Relaxed point defects in In2S3 (I41/amd)

Each is one defect in a periodic cell, named by the atoms that it adds and removes. Nearby atoms may have rearranged, and its site needn't be the most stable one. Unless it was free, the lattice is the bulk crystal's, which may come from another functional.

Sn in place of one In atom (In31S48Sn, atomic moments summing to 0.7 μB), relaxed in HSE06:
80
Lattice="-7.6751 -7.6751 0 7.6751 -7.6751 0 -3.8375 -3.8375 16.3348" pbc="T T T"
In 0.004 -11.504 0.018
S -1.872 -5.742 0.009
S 1.848 -13.452 0.08
S -1.851 -13.45 0.07
In -3.833 -9.566 1.477
In 3.827 -9.562 1.478
S -0.001 -11.618 2.541
S 0.001 -7.554 2.521
S 0.002 -3.933 2.508
In 1.786 -5.747 2.645
S 0 -15.231 2.674
In -1.826 -13.385 2.742
In 1.824 -13.384 2.749
In -1.784 -5.746 2.654
S -3.817 -7.498 2.833
S 3.817 -7.496 2.834
S -3.864 -11.644 2.859
S -3.812 -3.967 2.86
S -2.045 -13.508 5.324
S -5.63 -5.834 5.327
S -2.055 -5.7 5.313
S 2.054 -5.7 5.311
In -3.782 -11.458 5.51
In 3.783 -11.456 5.512
Sn -7.676 -7.687 5.524
In -3.827 -7.718 5.502
In 3.827 -7.717 5.504
S -2.113 -9.578 5.629
S 2.113 -9.578 5.631
S -5.717 -9.51 5.645
S 5.716 -9.51 5.649
In 0.001 -5.707 6.734
S -3.888 -11.431 8.138
S 3.887 -11.429 8.139
S -7.674 -7.737 8.121
S -3.809 -7.738 8.148
S 3.809 -7.737 8.15
S -7.673 -11.413 8.22
S 0.001 -11.435 8.179
In -1.833 -9.672 8.185
In 1.835 -9.67 8.19
S 0.001 -7.695 8.178
In -1.904 -17.194 8.257
In -5.769 -9.521 8.256
In -3.83 -13.436 9.638
In -3.845 -5.762 9.635
In -0.002 -11.314 10.716
S -1.847 -9.536 10.732
S 1.844 -9.535 10.736
S -9.491 -9.574 10.775
S -5.854 -9.573 10.776
In -0.002 -7.805 10.845
In -7.671 -11.364 10.871
In -7.674 -7.803 10.92
S -5.92 -13.41 11.023
S -1.746 -13.422 11.007
S 1.742 -13.423 11.001
S -1.752 -5.735 11.016
S 0.001 -11.668 13.447
S -0.005 -15.167 13.535
S -7.68 -11.68 13.509
S 0.003 -7.501 13.51
In -2.055 -13.409 13.643
In -5.626 -5.701 13.637
In -2.058 -5.738 13.647
In -5.617 -13.454 13.656
S -3.821 -15.25 13.825
S -3.853 -11.616 13.805
S -3.854 -7.534 13.8
S -3.829 -3.908 13.787
In 0.027 -9.615 14.843
In -7.705 -9.601 14.868
S -5.704 -13.434 16.317
S -1.971 -13.427 16.311
In -3.837 -11.507 16.327
In 3.832 -11.507 16.314
S -1.967 -9.578 16.332
In -3.844 -7.66 16.316
S -5.694 -5.719 16.326
S -1.99 -5.723 16.329

Sn in place of one In atom (In31S48Sn, charge -1), relaxed in HSE06:
80
Lattice="-7.6751 -7.6751 0 7.6751 -7.6751 0 -3.8375 -3.8375 16.3348" pbc="T T T"
In 0.007 -11.501 0.011
S -1.869 -5.735 0.006
S -1.872 -13.416 0.05
S 1.87 -13.422 0.056
In -3.834 -9.562 1.458
In 3.83 -9.559 1.459
S 0.002 -15.202 2.55
S 0.002 -11.601 2.532
S 0.001 -7.557 2.509
S 0.001 -3.93 2.507
In -1.83 -13.371 2.739
In 1.832 -13.372 2.743
In -1.784 -5.748 2.668
In 1.787 -5.748 2.661
S -3.868 -11.631 2.831
S -3.816 -7.502 2.825
S 3.818 -7.501 2.825
S -3.806 -3.954 2.831
S -2.126 -13.45 5.31
S -5.549 -5.775 5.311
S -2.04 -5.712 5.308
S 2.039 -5.711 5.305
In -3.762 -11.426 5.506
In 3.762 -11.424 5.507
Sn -7.676 -7.69 5.525
In -3.812 -7.719 5.518
In 3.811 -7.718 5.517
S -2.063 -9.547 5.645
S 2.061 -9.546 5.643
S -5.645 -9.579 5.681
S 5.643 -9.579 5.685
In 0.001 -5.733 6.714
S -7.676 -11.446 8.223
S -3.868 -11.44 8.161
S 0 -11.443 8.187
S 3.863 -11.438 8.162
In -1.83 -9.671 8.192
In 1.827 -9.667 8.193
S -7.677 -7.782 8.21
S -3.815 -7.741 8.172
S -0.001 -7.691 8.204
S 3.812 -7.741 8.172
In -1.916 -17.228 8.278
In -5.762 -9.554 8.276
In -3.823 -13.435 9.647
In -3.853 -5.759 9.646
In 0 -11.326 10.716
S -1.846 -9.55 10.747
S 1.844 -9.547 10.748
S -9.506 -9.613 10.804
S -5.844 -9.612 10.803
In -7.674 -11.382 10.866
In -7.675 -7.839 10.878
In -0.002 -7.819 10.854
S -5.919 -13.425 11.029
S -1.745 -13.432 11.015
S 1.742 -13.43 11.014
S -1.756 -5.747 11.027
S -0.001 -11.66 13.449
S 0.001 -15.168 13.507
S -7.676 -11.678 13.515
S -0.001 -7.496 13.507
In -2.049 -13.409 13.633
In -5.629 -5.703 13.634
In -5.617 -13.443 13.651
In -2.057 -5.731 13.651
S -3.824 -15.241 13.818
S -3.846 -11.611 13.796
S -3.851 -7.531 13.802
S -3.832 -3.902 13.789
In 0.016 -9.604 14.84
In -7.692 -9.583 14.855
In -3.843 -19.15 16.311
S -5.695 -13.421 16.305
S -1.974 -13.414 16.295
In -3.836 -11.491 16.318
S -1.97 -9.572 16.333
In -3.845 -7.649 16.321
S -5.7 -5.718 16.303
S -1.986 -5.721 16.312

Cl in place of one S atom (ClIn32S47, charge +1), relaxed in r2SCAN:
80
Lattice="-7.6751 -7.6751 0 7.6751 -7.6751 0 -3.8375 -3.8375 16.3348" pbc="T T T"
In 0 -11.496 -0.002
In -0.004 -7.67 -0.001
S -1.884 -5.756 0.04
S 1.88 -5.756 0.039
S -1.835 -13.467 0.058
S 1.834 -13.466 0.063
In -3.869 -9.547 1.449
In 3.866 -9.55 1.447
S -0.002 -7.6 2.543
S 0 -3.922 2.538
Cl -0.003 -15.278 2.559
S 0.001 -11.68 2.556
In -1.911 -13.32 2.686
In 1.909 -13.324 2.692
In -1.766 -5.759 2.699
In 1.764 -5.76 2.696
S -3.892 -11.617 2.838
S -3.872 -7.487 2.843
S 3.871 -7.487 2.842
S -3.786 -3.943 2.837
S -2.083 -13.43 5.298
S -5.596 -5.759 5.303
S -2.087 -5.762 5.319
S 2.088 -5.76 5.318
In -3.859 -11.368 5.512
In 3.858 -11.372 5.507
In -3.843 -7.814 5.507
In 3.843 -7.813 5.507
S -5.677 -9.584 5.634
S -2.024 -9.598 5.623
S 2.026 -9.601 5.621
S 5.674 -9.588 5.633
In -0.003 -13.433 6.681
In 0.002 -5.759 6.689
S -3.839 -11.464 8.149
S 3.838 -11.466 8.141
S -3.84 -7.734 8.143
S 3.837 -7.73 8.146
S -7.674 -11.468 8.196
S 0 -11.468 8.186
In -9.588 -9.594 8.176
In -5.764 -9.593 8.18
In -1.915 -9.598 8.17
In 1.916 -9.598 8.168
S -7.678 -7.721 8.195
S 0.003 -7.733 8.189
In -3.841 -13.436 9.659
In -3.839 -5.763 9.651
S -9.505 -9.607 10.716
S -5.854 -9.603 10.721
S -1.825 -9.605 10.714
S 1.83 -9.611 10.713
In -7.675 -11.387 10.846
In -0.002 -11.387 10.842
In 0.009 -7.833 10.847
In -7.686 -7.827 10.852
S 1.738 -13.452 10.995
S -5.924 -13.444 11.022
S -1.756 -13.443 11.023
S -1.741 -5.78 10.997
S -0.015 -15.207 13.511
S -7.685 -11.694 13.499
S 0.005 -11.693 13.497
S 0.007 -7.533 13.508
In -5.623 -13.441 13.648
In -2.057 -13.439 13.648
In -5.628 -5.786 13.608
In -2.054 -5.786 13.608
S -3.843 -3.943 13.649
S -3.839 -15.271 13.804
S -3.842 -11.615 13.801
S -3.842 -7.599 13.793
In -7.679 -9.619 14.856
In 0 -9.618 14.854
In 3.836 -11.487 16.149
S -5.715 -13.44 16.319
S -1.965 -13.44 16.32
In -3.84 -7.687 16.33
S -5.659 -5.709 16.294
S -2.019 -5.71 16.298

Cl in place of one S atom (ClIn32S47, charge -1), loosely relaxed in r2SCAN:
80
Lattice="-7.6751 -7.6751 0 7.6751 -7.6751 0 -3.8375 -3.8375 16.3348" pbc="T T T"
S -1.856 -13.418 0.038
In 0.001 -11.494 0.018
S -1.867 -5.733 0.032
S 1.846 -5.727 0.026
In -0.008 -3.8 0.018
S 1.861 -13.413 0.052
In 3.847 -9.582 1.443
In -3.851 -9.575 1.467
S -0.001 -15.258 2.539
S -0.004 -7.554 2.542
S -0.001 -11.593 2.568
S -0.013 -3.892 2.567
In -1.779 -13.422 2.682
In 1.778 -13.425 2.703
In -1.789 -5.727 2.691
In 1.77 -5.716 2.678
S -3.845 -11.673 2.813
S -3.839 -7.503 2.846
S 3.834 -7.507 2.817
S -3.841 -3.978 2.823
S -2.078 -13.451 5.302
S 2.078 -5.775 5.302
S -5.564 -5.746 5.326
S -2.108 -5.743 5.325
In 3.835 -7.831 5.426
In -3.838 -11.41 5.475
In 3.844 -11.378 5.47
In -3.835 -7.881 5.491
S -5.685 -9.658 5.558
S -1.986 -9.661 5.551
S 2.012 -9.621 5.608
S 5.668 -9.616 5.602
In 0.018 -13.358 6.657
In -0.015 -5.679 6.659
In -1.863 -17.161 8.127
S -3.833 -11.492 8.127
In -5.714 -9.572 8.11
In -1.948 -9.571 8.101
In 1.877 -9.497 8.134
S -3.829 -7.791 8.112
S -0.024 -7.674 8.145
S 3.838 -7.713 8.074
S -7.682 -11.406 8.17
S 0.014 -11.41 8.169
Cl 3.844 -11.45 8.161
S -7.637 -7.67 8.154
In -3.838 -13.47 9.656
S -1.855 -17.16 10.653
S -5.88 -9.596 10.703
S -1.79 -9.593 10.695
S 1.853 -9.488 10.659
In -7.803 -11.398 10.846
In 0.122 -11.402 10.844
In -7.676 -7.713 10.839
In 0.003 -7.708 10.827
In -3.835 -7.691 10.886
S -5.892 -13.406 11.005
S -1.786 -13.406 11.011
S 1.757 -13.44 11.006
S -1.76 -5.761 11.004
S -0.023 -15.186 13.516
S -7.668 -11.64 13.514
S -0.021 -11.637 13.515
S 0.01 -7.515 13.509
In -5.63 -13.436 13.635
In -2.064 -13.43 13.637
In -5.656 -5.695 13.571
In -2.03 -5.699 13.571
S -3.844 -15.254 13.804
S -3.852 -11.599 13.792
S -3.848 -7.556 13.752
S -3.84 -3.898 13.788
In -7.69 -9.578 14.878
In 0.004 -9.575 14.882
S -5.704 -13.42 16.31
S -1.983 -13.413 16.307
In -11.503 -11.504 16.324
In -3.852 -11.493 16.331
S -5.706 -5.738 16.265
S -1.966 -5.738 16.272

Cl in place of one S atom (ClIn32S47, atomic moments summing to 0.7 μB), loosely relaxed in r2SCAN:
80
Lattice="-7.6751 -7.6751 0 7.6751 -7.6751 0 -3.8375 -3.8375 16.3348" pbc="T T T"
S -1.861 -13.438 0.028
S 1.864 -13.43 0.034
In -0.001 -11.509 0.006
In -0.015 -7.67 0.007
S -1.86 -5.735 0.022
S 1.845 -5.735 0.015
In -0.003 -3.829 0.012
In 3.86 -9.589 1.445
In -3.864 -9.586 1.463
S 0.001 -15.275 2.529
S 0 -11.61 2.552
S -0.008 -7.564 2.55
S -0.007 -3.905 2.56
In -1.777 -13.443 2.677
In 1.779 -13.44 2.689
In -1.788 -5.733 2.692
In 1.773 -5.735 2.681
S -3.845 -11.677 2.816
S -3.842 -7.501 2.831
S 3.838 -7.511 2.825
S -3.839 -3.986 2.821
S -2.08 -13.425 5.31
S -5.57 -5.727 5.336
S -2.111 -5.726 5.341
S 2.081 -5.749 5.315
In -3.841 -11.366 5.452
In 3.836 -11.352 5.454
In -3.84 -7.821 5.483
In 3.838 -7.796 5.458
S -5.678 -9.595 5.566
S -2.003 -9.597 5.559
S 2.014 -9.594 5.625
S 5.662 -9.595 5.621
In 0.009 -13.372 6.674
In -0.012 -5.697 6.675
In -1.867 -17.171 8.139
S -3.835 -11.459 8.113
In -5.714 -9.543 8.109
In -1.954 -9.545 8.1
In 1.875 -9.498 8.146
S 3.839 -7.714 8.116
S -7.67 -11.405 8.184
S -0.002 -11.405 8.184
Cl 3.837 -11.432 8.159
S -3.834 -7.761 8.179
S -7.646 -7.674 8.176
S -0.024 -7.677 8.171
In -3.836 -13.416 9.634
S -9.481 -9.544 10.673
S -5.824 -9.549 10.707
S -1.852 -9.543 10.701
S 1.809 -9.546 10.679
In -7.763 -11.437 10.829
In 0.083 -11.432 10.831
In 0.001 -7.726 10.849
In -7.673 -7.727 10.857
In -3.84 -7.685 10.873
S 1.787 -13.489 11
S -5.898 -13.397 11.004
S -1.775 -13.398 11.008
S -1.793 -5.818 10.998
S -0.024 -15.185 13.51
S -7.663 -11.645 13.481
S -0.018 -11.644 13.483
S 0.015 -7.512 13.505
In -5.651 -5.707 13.568
In -2.028 -5.705 13.568
In -5.624 -13.426 13.651
In -2.06 -13.42 13.655
S -3.841 -7.573 13.664
S -3.839 -15.247 13.795
S -3.847 -11.593 13.799
S -3.84 -3.913 13.773
In -7.685 -9.58 14.864
In 0.004 -9.578 14.866
S -5.712 -13.424 16.311
S -1.975 -13.418 16.311
S -5.69 -5.767 16.251
S -1.981 -5.77 16.256
In -3.831 -3.841 16.312

Cl in place of one S atom (ClIn32S47, charge +1), relaxed in HSE06:
80
Lattice="-7.6751 -7.6751 0 7.6751 -7.6751 0 -3.8375 -3.8375 16.3348" pbc="T T T"
In 0 -11.499 0.005
S -1.885 -5.754 0.035
S 1.882 -5.754 0.033
S -1.837 -13.47 0.053
S 1.835 -13.471 0.051
In -3.871 -9.547 1.453
In 3.864 -9.545 1.453
Cl 0 -15.263 2.542
S 0 -11.704 2.545
S -0.001 -7.582 2.524
S 0 -3.939 2.52
In -1.92 -13.321 2.681
In 1.921 -13.322 2.681
In -1.768 -5.758 2.69
In 1.769 -5.759 2.687
S -3.892 -11.617 2.847
S -3.784 -3.942 2.846
S -3.869 -7.486 2.851
S 3.869 -7.485 2.851
S -2.088 -13.431 5.295
S -5.589 -5.756 5.294
S -2.092 -5.761 5.311
S 2.091 -5.759 5.31
In -3.862 -11.368 5.525
In 3.86 -11.369 5.522
In -3.846 -7.816 5.518
In 3.843 -7.814 5.518
S -5.67 -9.588 5.649
S -2.036 -9.6 5.637
S 2.035 -9.6 5.634
S 5.666 -9.586 5.648
In -0.002 -13.432 6.673
In 0.001 -5.76 6.682
S -7.675 -11.47 8.189
S -3.841 -11.467 8.157
S -0.001 -11.469 8.18
S 3.838 -11.468 8.154
In -9.588 -9.594 8.174
In -5.764 -9.593 8.177
In -1.916 -9.598 8.167
In 1.916 -9.598 8.165
S -7.678 -7.718 8.187
S -3.839 -7.731 8.151
S 0.003 -7.731 8.182
S 3.837 -7.728 8.153
In -3.841 -13.437 9.665
In -3.838 -5.765 9.659
S -9.497 -9.608 10.696
S -5.863 -9.599 10.701
S -1.815 -9.604 10.693
S 1.821 -9.609 10.692
In -7.674 -11.384 10.836
In -0.002 -11.383 10.832
In -7.688 -7.828 10.842
In 0.009 -7.833 10.837
S 1.734 -13.452 11.005
S -5.928 -13.444 11.031
S -1.752 -13.44 11.03
S -1.736 -5.779 11.005
S -0.014 -15.205 13.504
S -7.686 -11.698 13.489
S 0.005 -11.697 13.488
S 0.009 -7.532 13.502
In -5.628 -5.787 13.62
In -2.053 -5.789 13.616
In -5.625 -13.439 13.659
In -2.056 -13.438 13.657
S -3.84 -3.958 13.657
S -3.84 -15.257 13.827
S -3.842 -11.626 13.818
S -3.841 -7.588 13.81
In -7.677 -9.623 14.849
In 0.001 -9.623 14.849
In 3.836 -11.486 16.142
S -5.712 -13.443 16.33
S -1.969 -13.441 16.329
In -3.842 -11.505 16.333
In -3.839 -7.685 16.33
S -5.658 -5.708 16.305
S -2.021 -5.708 16.303

Cl in place of one S atom (ClIn32S47, atomic moments summing to 0.7 μB), relaxed in HSE06:
80
Lattice="-7.6751 -7.6751 0 7.6751 -7.6751 0 -3.8375 -3.8375 16.3348" pbc="T T T"
S -1.89 -5.753 0.028
S 1.869 -5.755 0.044
S -1.841 -13.47 0.053
S 1.818 -13.469 0.067
In -3.861 -9.547 1.465
In 3.872 -9.544 1.461
S -0.022 -11.677 2.541
S -0.025 -7.588 2.523
S -0.021 -3.932 2.524
Cl -0.026 -15.265 2.553
In -1.928 -13.311 2.681
In 1.884 -13.312 2.7
In -1.79 -5.758 2.683
In 1.744 -5.763 2.701
S -3.889 -7.471 2.848
S 3.86 -7.469 2.846
S -3.8 -3.954 2.847
S -3.909 -11.63 2.851
S -2.088 -13.429 5.306
S -5.603 -5.752 5.309
S -2.093 -5.76 5.32
S 2.081 -5.761 5.32
In -3.867 -11.368 5.511
In 3.863 -11.368 5.506
In -3.851 -7.814 5.497
In 3.849 -7.813 5.498
S -5.674 -9.583 5.648
S -2.045 -9.597 5.631
S 2.038 -9.596 5.634
S 5.669 -9.585 5.642
In -0.008 -13.432 6.689
In -0.004 -5.758 6.692
S 3.837 -11.458 8.141
S -3.839 -7.74 8.139
S 3.838 -7.737 8.137
S -7.679 -11.46 8.196
S -3.843 -11.456 8.15
S -0.006 -11.458 8.184
In -9.592 -9.598 8.176
In -5.768 -9.589 8.179
In -1.919 -9.598 8.17
In 1.913 -9.597 8.164
S -7.687 -7.73 8.195
S -0.002 -7.741 8.184
In -3.843 -13.438 9.648
In -3.84 -5.763 9.642
S -9.504 -9.608 10.706
S -5.874 -9.6 10.703
S -1.815 -9.604 10.704
S 1.821 -9.607 10.694
In -7.684 -11.384 10.847
In -0.001 -11.383 10.839
In 0.007 -7.833 10.844
In -7.7 -7.826 10.853
S -5.926 -13.442 11.015
S -1.759 -13.438 11.016
S 1.737 -13.45 10.989
S -1.745 -5.779 10.99
S -0.01 -15.186 13.496
S -7.682 -11.708 13.486
S 0.011 -11.705 13.482
S 0.016 -7.517 13.49
In -5.612 -13.44 13.64
In -5.616 -5.788 13.602
In -2.044 -5.787 13.614
S -3.829 -3.953 13.642
In -2.051 -13.43 13.655
S -3.827 -15.26 13.812
S -3.835 -11.616 13.805
S -3.83 -7.59 13.805
In -7.7 -9.617 14.837
In -0.017 -9.617 14.838
In 3.832 -11.483 16.128
In -3.844 -15.329 16.329
S -5.718 -13.437 16.305
S -1.966 -13.437 16.322
In -3.849 -11.504 16.326
In -3.841 -7.679 16.331
S -5.656 -5.698 16.288
S -2.023 -5.7 16.3

Ti in place of one In atom (In31S48Ti, charge +1), relaxed in r2SCAN:
80
Lattice="-7.6751 -7.6751 0 7.6751 -7.6751 0 -3.8375 -3.8375 16.3348" pbc="T T T"
S -1.783 -13.563 0.004
S 1.781 -13.562 0.003
In -0.001 -11.509 0.011
Ti -7.671 -7.676 0.001
S -1.893 -5.734 0.017
S 1.888 -5.732 0.017
In -3.877 -9.571 1.474
In 3.875 -9.572 1.474
S -0.001 -15.299 2.382
S -0.001 -11.668 2.538
S 0 -7.569 2.522
S -0.003 -3.903 2.512
In 1.816 -13.451 2.679
In -1.819 -13.45 2.676
In -1.783 -5.738 2.68
In 1.778 -5.737 2.679
S -3.843 -11.666 2.811
S -3.849 -7.497 2.838
S 3.847 -7.497 2.835
S -3.834 -3.991 2.812
S -2.079 -13.436 5.302
S -5.595 -5.762 5.303
S -2.085 -5.751 5.308
S 2.084 -5.751 5.307
In -3.839 -11.372 5.483
In 3.842 -11.371 5.485
In -3.839 -7.808 5.502
In 3.839 -7.806 5.498
S -5.664 -9.591 5.617
S -2.014 -9.592 5.619
S 2.017 -9.59 5.619
S 5.665 -9.588 5.619
In 0 -13.436 6.679
In 0.001 -5.758 6.677
S -3.836 -11.467 8.137
S 3.836 -11.465 8.138
S -3.838 -7.726 8.146
S 3.836 -7.726 8.141
S -7.675 -11.464 8.189
S 0.001 -11.465 8.183
In -5.756 -9.598 8.165
In -1.919 -9.595 8.164
In 1.918 -9.593 8.166
S -7.673 -7.725 8.194
S -0.002 -7.724 8.193
In -1.919 -1.919 8.165
In -3.839 -13.433 9.653
In -3.839 -5.755 9.652
S -9.5 -9.602 10.712
S -5.853 -9.601 10.712
S -1.826 -9.597 10.711
S 1.826 -9.6 10.714
In -7.675 -11.386 10.832
In -0.001 -11.381 10.826
In -7.677 -7.819 10.85
In 0 -7.82 10.849
S -5.922 -13.441 11.025
S -1.754 -13.44 11.024
S 1.757 -13.426 11.031
S -1.761 -5.756 11.03
S -0.005 -15.198 13.52
S -7.687 -11.693 13.495
S 0.007 -11.69 13.493
S 0.002 -7.523 13.52
In -5.62 -13.454 13.653
In -2.058 -13.455 13.652
In -5.656 -5.731 13.656
In -2.022 -5.739 13.655
S -3.839 -15.286 13.818
S -3.84 -11.623 13.805
S -3.841 -7.519 13.792
S -3.838 -3.89 13.951
In -7.716 -9.619 14.857
In 0.038 -9.618 14.86
S -5.729 -13.454 16.315
S -1.948 -13.455 16.315
In -3.838 -11.512 16.33
In -3.846 -7.674 16.32
S -5.622 -5.624 16.331
S -2.055 -5.625 16.33

Ti in place of one In atom (In31S48Ti, charge -1, atomic moments summing to 1.5 μB), loosely relaxed in r2SCAN:
80
Lattice="-7.6751 -7.6751 0 7.6751 -7.6751 0 -3.8375 -3.8375 16.3348" pbc="T T T"
In 0.005 -15.334 0.012
S -1.863 -13.409 0.03
S 1.873 -13.412 0.048
In 0.01 -11.491 0.015
In -0.005 -7.653 0.017
S -1.881 -5.736 0.041
S 1.862 -5.731 0.027
In -0.016 -3.817 0.01
In -3.836 -9.585 1.491
In 3.841 -9.625 1.512
S 0.016 -15.239 2.549
S -0.008 -11.579 2.557
S -0.009 -7.571 2.554
S 0.004 -3.891 2.552
In -1.779 -13.42 2.699
In 1.793 -13.394 2.731
In -1.788 -5.719 2.721
In 1.768 -5.736 2.701
S -3.841 -11.67 2.844
S -3.837 -7.502 2.825
S 3.833 -7.493 2.796
S -3.832 -3.966 2.944
S -2.084 -13.442 5.314
S -5.54 -5.75 5.341
S -2.13 -5.756 5.334
S 2.08 -5.762 5.315
In 3.841 -7.918 5.416
Ti 3.839 -11.47 5.529
In -3.839 -11.405 5.507
In -3.836 -7.844 5.471
S 2.064 -9.71 5.611
S 5.616 -9.715 5.608
S -5.674 -9.629 5.619
S -2.002 -9.632 5.622
In 0.022 -13.431 6.636
In -0.024 -5.753 6.633
S 3.828 -11.495 8.094
In 1.919 -9.606 8.121
S -3.838 -7.745 8.147
S 3.84 -7.73 8.105
In -1.928 -1.942 8.118
S -7.667 -11.486 8.187
S -3.838 -11.475 8.164
S -0.013 -11.485 8.184
In -5.767 -9.599 8.16
In -1.912 -9.601 8.162
S -7.679 -7.722 8.17
S 0.001 -7.715 8.165
In -3.835 -13.48 9.645
In -3.836 -5.751 9.627
S -9.533 -9.589 10.677
S -5.847 -9.584 10.709
S -1.835 -9.593 10.712
S 1.855 -9.587 10.683
In -7.692 -11.36 10.834
In 0.016 -11.362 10.831
In -7.695 -7.813 10.821
In 0.01 -7.817 10.818
S -5.933 -13.424 11.015
S -1.743 -13.424 11.02
S 1.757 -13.43 11.011
S -1.753 -5.759 11.011
S 0.005 -15.182 13.484
S -7.68 -11.663 13.486
S 0.007 -11.663 13.484
S 0.002 -7.509 13.484
In -5.619 -13.423 13.648
In -2.044 -13.426 13.662
In -2.053 -5.753 13.652
In -5.609 -5.741 13.65
S -3.836 -15.248 13.799
S -3.834 -11.596 13.804
S -3.838 -7.582 13.795
S -3.824 -3.906 13.799
In -7.68 -9.582 14.86
In 0 -9.586 14.864
S -5.704 -13.419 16.315
S -1.967 -13.409 16.321
S -5.712 -5.741 16.313
S -1.968 -5.744 16.316

Ti in place of one In atom (In31S48Ti, atomic moments summing to 0.8 μB), relaxed in r2SCAN:
80
Lattice="-7.6751 -7.6751 0 7.6751 -7.6751 0 -3.8375 -3.8375 16.3348" pbc="T T T"
S -1.874 -5.736 0.01
S 1.872 -5.735 0.012
S -1.787 -1.829 0.009
S 1.785 -1.829 0.01
In -3.877 -9.588 1.454
In 3.875 -9.587 1.453
S 0.002 -15.331 2.463
S 0.001 -11.664 2.542
S 0 -7.577 2.524
S -0.002 -3.929 2.537
In -1.777 -13.492 2.646
In 1.78 -13.49 2.644
In -1.787 -5.745 2.669
In 1.783 -5.745 2.669
S -3.83 -11.68 2.809
S -3.843 -7.509 2.833
S 3.841 -7.509 2.833
S -3.844 -4.001 2.81
S -2.08 -13.439 5.297
S -5.594 -5.763 5.299
S -2.089 -5.752 5.309
S 2.085 -5.755 5.31
In -3.831 -11.376 5.458
In 3.827 -11.372 5.462
In -3.842 -7.805 5.487
In 3.839 -7.806 5.484
S -5.661 -9.596 5.613
S -2.013 -9.589 5.614
S 2.006 -9.584 5.614
S 5.66 -9.595 5.614
In 0.001 -13.439 6.668
In -0.002 -5.761 6.671
S -3.835 -11.468 8.125
S 3.834 -11.464 8.131
S -3.839 -7.725 8.142
S 3.837 -7.725 8.138
S -7.676 -11.464 8.182
S 0.002 -11.465 8.177
In -5.756 -9.6 8.157
In -1.92 -9.596 8.157
In 1.917 -9.59 8.159
S -7.671 -7.726 8.189
S -0.005 -7.723 8.193
In -1.92 -1.92 8.159
In -3.835 -13.43 9.648
In -3.838 -5.752 9.65
S -9.492 -9.598 10.705
S -5.846 -9.607 10.703
S -1.826 -9.603 10.701
S 1.82 -9.595 10.705
In -7.675 -11.389 10.836
In 0.003 -11.387 10.832
In -7.663 -7.817 10.861
In -0.011 -7.815 10.864
S -5.922 -13.437 11.01
S -1.75 -13.438 11.013
S 1.759 -13.425 11.024
S -1.76 -5.752 11.026
S 0.005 -15.186 13.512
S -7.679 -11.681 13.49
S 0.002 -11.679 13.489
S -0.009 -7.508 13.513
In -5.62 -13.446 13.649
In -2.055 -13.443 13.652
In -5.617 -5.693 13.678
In -2.064 -5.693 13.676
S -3.838 -15.264 13.78
S -3.841 -11.607 13.79
S -3.841 -7.523 13.776
S -3.841 -3.856 13.863
In -7.715 -9.602 14.87
In 0.039 -9.601 14.87
S -5.623 -17.355 16.314
S -2.054 -17.355 16.313
In -3.841 -15.371 16.328
S -5.714 -13.452 16.308
S -1.964 -13.452 16.311
Ti -11.51 -11.512 16.333
In -3.839 -11.512 16.323
In -3.84 -7.65 16.324

Ti in place of one In atom (In31S48Ti, charge +1), relaxed in HSE06:
80
Lattice="-7.6751 -7.6751 0 7.6751 -7.6751 0 -3.8375 -3.8375 16.3348" pbc="T T T"
In -0.002 -11.509 0.015
Ti -7.672 -7.675 0
S -1.893 -5.737 0.007
S 1.889 -5.734 0.006
S -1.776 -1.779 0.008
S 1.774 -1.78 0.006
In -3.878 -9.567 1.483
In 3.875 -9.568 1.483
S -0.001 -15.284 2.361
S 0 -11.691 2.526
S 0 -7.55 2.506
S -0.001 -3.918 2.494
In -1.824 -13.454 2.664
In 1.822 -13.456 2.666
In -1.785 -5.734 2.67
In 1.784 -5.734 2.668
S -3.844 -11.665 2.821
S -3.845 -7.495 2.847
S 3.844 -7.495 2.847
S -3.833 -3.99 2.821
S -2.082 -13.435 5.292
S -5.593 -5.76 5.293
S -2.088 -5.753 5.299
S 2.087 -5.751 5.298
In -3.841 -11.371 5.493
In 3.842 -11.371 5.493
In -3.841 -7.809 5.513
In 3.838 -7.809 5.51
S -5.656 -9.592 5.637
S -2.027 -9.592 5.636
S 2.025 -9.593 5.634
S 5.654 -9.59 5.638
In -0.001 -13.437 6.673
In 0 -5.759 6.672
S -3.837 -11.468 8.143
S 3.835 -11.467 8.141
S 3.837 -7.724 8.149
S -7.675 -11.466 8.182
S 0 -11.467 8.178
In -5.756 -9.597 8.166
In -1.919 -9.595 8.165
In 1.918 -9.593 8.164
S -7.672 -7.723 8.191
S -3.838 -7.724 8.152
S -0.001 -7.722 8.188
In -1.919 -1.919 8.166
In -3.839 -13.431 9.659
In -3.839 -5.754 9.658
S -9.491 -9.601 10.693
S -5.863 -9.598 10.696
S -1.813 -9.599 10.694
S 1.816 -9.599 10.694
In -7.675 -11.383 10.82
In 0.001 -11.382 10.818
In -7.679 -7.819 10.84
In 0.001 -7.82 10.838
S -5.926 -13.44 11.033
S -1.751 -13.438 11.032
S 1.754 -13.429 11.039
S -1.757 -5.756 11.038
S -0.006 -15.199 13.51
S -7.685 -11.695 13.485
S 0.005 -11.694 13.484
S 0.004 -7.525 13.51
In -5.624 -13.456 13.663
In -2.055 -13.458 13.661
In -5.66 -5.729 13.667
In -2.018 -5.736 13.665
S -3.84 -15.272 13.838
S -3.839 -11.64 13.822
S -3.841 -7.498 13.807
S -3.837 -3.903 13.972
In -7.715 -9.621 14.847
In 0.039 -9.622 14.85
S -2.062 -17.408 16.324
S -5.73 -13.453 16.326
S -1.948 -13.453 16.325
In -3.838 -11.512 16.331
S 2.062 -9.733 16.326
In -3.843 -7.677 16.318
